Relaxed surfaces of MnTa3S6 (P6322)

Miller indices refer to the conventional cell with roughly a = 5.8 Å, c = 12.7 Å. A slab's termination, or an adsorbate's site, needn't be the most stable one. Unless it was free, the lattice is the bulk crystal's, which may come from another functional.

A (0001) slab (4 Mn, 24 S and 12 Ta atoms, net moment 17.7 μB), relaxed in RPBE:
40
Lattice="5.8423 0 0 0 10.1192 0 0 0 27.7578" pbc="T T F"
Mn 2.89 8.432 7.868
S 1.917 0.045 9.092
S 4.87 1.699 9.096
S 1.953 3.376 9.111
S 4.866 5.046 9.098
S 1.925 6.696 9.094
S 4.895 8.437 9.078
Ta 5.808 0.02 10.672
Ta 2.946 1.709 10.661
Ta 0.004 3.372 10.667
Ta 2.948 5.038 10.675
Ta 5.809 6.727 10.662
Ta 2.912 8.433 10.708
S 1.926 0.008 12.223
S 1.943 3.382 12.249
S 1.945 6.73 12.225
S 4.863 8.444 12.236
S 4.883 1.693 12.255
S 4.868 5.043 12.257
Mn 2.907 1.688 13.874
Mn 0.014 6.747 13.883
S 0.977 1.67 15.533
S 3.901 3.384 15.522
S 0.995 5.067 15.534
S 3.881 6.753 15.503
S 0.978 8.442 15.508
S 3.895 10.102 15.501
Ta 2.955 1.667 17.096
Ta 0.009 3.373 17.05
Ta 2.956 5.079 17.086
Ta 5.817 6.769 17.097
Ta 2.917 8.432 17.09
Ta 5.816 10.097 17.083
S 0.969 8.436 18.647
S 0.997 1.636 18.663
S 3.868 3.377 18.68
S 1.004 5.105 18.666
S 3.894 6.759 18.662
S 3.897 10.105 18.659
Mn 0.031 3.372 19.89

A (0001) slab with H added as an adsorbate (1 H, 8 Mn, 48 S and 24 Ta atoms, net moment 34.8 μB), relaxed in RPBE with the first 42 atoms held:
81
Lattice="5.8423 10.1192 0 -5.8423 10.1192 0 0 0 27.7578" pbc="T T F"
Mn -2.952 8.432 6.618
Mn 2.89 8.432 6.618
S -0.973 1.699 7.846
S -0.976 5.046 7.848
S 1.925 6.696 7.844
S -0.947 8.437 7.828
S -3.925 10.164 7.842
S 1.917 10.164 7.842
S -0.973 11.818 7.846
S -0.976 15.165 7.848
S 1.925 16.815 7.844
S -0.947 18.556 7.828
S -3.89 13.495 7.861
S 1.953 13.495 7.861
Ta 0.004 3.372 9.417
Ta -2.894 5.038 9.425
Ta -0.034 6.727 9.412
Ta -0.034 10.139 9.422
Ta 5.808 10.139 9.422
Ta -2.896 11.828 9.411
Ta 2.946 11.828 9.411
Ta 0.004 13.492 9.417
Ta -2.894 15.157 9.425
Ta -0.034 16.846 9.412
Ta -2.93 8.433 9.458
Ta 2.912 8.433 9.458
S -0.959 1.693 11.005
S 1.943 3.382 10.999
S -0.974 5.043 11.007
S 1.945 6.73 10.975
S -0.98 8.444 10.986
S 4.863 8.444 10.986
S -3.917 10.127 10.973
S 1.926 10.127 10.973
S -0.959 11.812 11.005
S 1.943 13.501 10.999
S -0.974 15.162 11.007
S 1.945 16.849 10.975
Mn 0.014 6.747 12.633
Mn -2.935 11.807 12.624
Mn 2.907 11.807 12.624
Mn 0.014 16.866 12.633
S 3.876 6.751 14.25
S 0.969 1.68 14.274
S -1.936 3.383 14.261
S 0.986 5.058 14.275
S -1.962 6.747 14.254
S -4.869 8.44 14.259
S 0.972 8.439 14.26
S -1.953 10.104 14.25
S 3.892 10.107 14.253
S 0.976 11.789 14.288
S -1.951 13.502 14.278
S 0.992 15.186 14.288
Ta 0.002 3.373 15.825
Ta -2.883 5.064 15.836
Ta -0.022 6.756 15.849
Ta -2.926 8.43 15.838
Ta 2.914 8.431 15.838
Ta -0.035 10.097 15.832
Ta 5.819 10.11 15.832
Ta -2.904 11.783 15.848
Ta 2.958 11.8 15.848
Ta 0.003 13.492 15.801
Ta -2.904 15.202 15.836
Ta -0.033 16.886 15.846
S 0.988 5.083 17.407
S -1.952 6.754 17.404
S 3.885 6.759 17.41
S 0.965 8.434 17.393
S -1.953 10.104 17.408
S 3.895 10.107 17.401
S -4.861 11.778 17.405
S 0.993 11.759 17.413
S -1.981 13.496 17.426
S 3.888 13.495 17.426
S 1.001 15.219 17.414
S 0.966 18.556 17.391
Mn 0.02 13.492 18.656
Mn 0.03 3.374 18.895
H 0.054 3.38 20.535

A (0001) slab (8 Mn, 48 S and 24 Ta atoms, net moment 35.2 μB), relaxed in RPBE with the first 42 atoms held:
80
Lattice="5.8423 10.1192 0 -5.8423 10.1192 0 0 0 27.7578" pbc="T T F"
Mn -2.952 8.432 6.618
Mn 2.89 8.432 6.618
S -0.973 1.699 7.846
S -0.976 5.046 7.848
S 1.925 6.696 7.844
S -0.947 8.437 7.828
S -3.925 10.164 7.842
S 1.917 10.164 7.842
S -0.973 11.818 7.846
S -0.976 15.165 7.848
S 1.925 16.815 7.844
S -0.947 18.556 7.828
S -3.89 13.495 7.861
S 1.953 13.495 7.861
Ta 0.004 3.372 9.417
Ta -2.894 5.038 9.425
Ta -0.034 6.727 9.412
Ta -0.034 10.139 9.422
Ta 5.808 10.139 9.422
Ta -2.896 11.828 9.411
Ta 2.946 11.828 9.411
Ta 0.004 13.492 9.417
Ta -2.894 15.157 9.425
Ta -0.034 16.846 9.412
Ta -2.93 8.433 9.458
Ta 2.912 8.433 9.458
S -0.959 1.693 11.005
S 1.943 3.382 10.999
S -0.974 5.043 11.007
S 1.945 6.73 10.975
S -0.98 8.444 10.986
S 4.863 8.444 10.986
S -3.917 10.127 10.973
S 1.926 10.127 10.973
S -0.959 11.812 11.005
S 1.943 13.501 10.999
S -0.974 15.162 11.007
S 1.945 16.849 10.975
Mn 0.014 6.747 12.633
Mn -2.935 11.807 12.624
Mn 2.907 11.807 12.624
Mn 0.014 16.866 12.633
S -1.935 3.378 14.274
S 1.001 5.061 14.286
S -1.956 6.746 14.254
S 3.886 6.746 14.254
S -4.857 8.435 14.26
S 0.985 8.435 14.26
S -1.941 10.096 14.251
S 3.901 10.096 14.252
S -4.86 11.783 14.286
S 0.983 11.782 14.285
S -1.936 13.497 14.273
S 1.002 15.18 14.286
Ta 0.015 3.367 15.803
Ta -2.88 5.072 15.838
Ta -0.019 6.762 15.848
Ta -2.918 8.426 15.841
Ta 2.925 8.426 15.841
Ta -0.021 10.09 15.834
Ta 5.822 10.091 15.834
Ta -2.882 11.78 15.846
Ta 2.961 11.781 15.847
Ta 0.015 13.486 15.801
Ta -2.881 15.192 15.837
Ta -0.019 16.882 15.847
S 1.01 5.099 17.417
S -1.943 6.752 17.413
S -4.867 8.429 17.397
S 0.975 8.429 17.397
S -1.939 10.099 17.41
S 3.903 10.099 17.41
S -4.84 11.749 17.415
S 1.002 11.749 17.414
S -1.968 13.49 17.431
S 3.874 13.49 17.432
S 1.01 15.218 17.417
S -1.943 16.871 17.413
Mn 0.038 3.366 18.641
Mn 0.037 13.485 18.641
